Crystal record: Ta3Al2 (P4132)

The starting structure is a guess, made by putting other elements into another crystal's structure, and relaxing or resizing it with learned potentials.

Structure relaxed by r2SCAN in our DFT code. Also run on that structure: the hybrid HSE06 (our DFT code). Relaxed separately: PBEsol (our DFT code) and the machine-learned potential MACE-MPA-0.

Computing times, on virtual CPUs of a shared Intel Xeon server
Method | k-points | One run
r2SCAN (our DFT code) | 5×5×5 | 2.8 min on 1 CPU
r2SCAN (VASP) | 5×5×5 | not given
PBEsol (our DFT code) | 5×5×5 | 98 s on 1 CPU
r2SCAN+SOC (our DFT code) | 5×5×5 | 4.5 min on 2 CPUs
MS0 (VASP) | 5×5×5 | not given
HSE06 (our DFT code) | 5×5×5 | 2.6 min on 8 CPUs
MACE-MPA-0 | n/a | under 1 s on 1 CPU
One run is the wall time to compute the 20-atom cell from scratch, at fixed geometry with those k-points, plus any analysis of its bands, orbitals and charges, which differs between methods.

HSE06 tends to make a metal's bands too wide and its moments too large, so a GGA is often nearer to measurement. The density of states is a broadened average over interpolated bands, and can be 20% or more from the value at the Fermi level itself.

Formation energy (eV/atom): r2SCAN gives −0.302, PBEsol gives −0.237, MACE-MPA-0 gives −0.279
Volume per atom (Å³): r2SCAN gives 16.74, PBEsol gives 16.50, MACE-MPA-0 gives 16.79
Bulk modulus (GPa): PBEsol gives 182, MACE-MPA-0 gives 178
Density of states within 0.4 eV of E_F (states/eV per atom): r2SCAN gives 0.56, HSE06 gives 0.46, PBEsol gives 0.61
Shear modulus (GPa): PBEsol gives 103, MACE-MPA-0 gives 89
Debye temperature from elasticity (K): PBEsol gives 380, MACE-MPA-0 gives 357
Highest phonon at Γ (cm⁻¹): PBEsol gives 400, MACE-MPA-0 gives 324

It has no band gap in r2SCAN, and the states at the Fermi level are mainly Ta d. It has none in HSE06 either. The force field EAM disagrees on the shear modulus, giving 36 GPa.

At 0 K, PBEsol finds no imaginary vibration at the zone centre.

data_Ta3Al2
_symmetry_space_group_name_H-M 'P4132'
_symmetry_Int_Tables_number 213
_cell_length_a 6.943
_cell_length_b 6.943
_cell_length_c 6.943
_cell_angle_alpha 90
_cell_angle_beta 90
_cell_angle_gamma 90
loop_
_atom_site_label
_atom_site_fract_x
_atom_site_fract_y
_atom_site_fract_z
Al1 0.0658 0.0658 0.0658
Ta1 0.125 0.2059 0.4559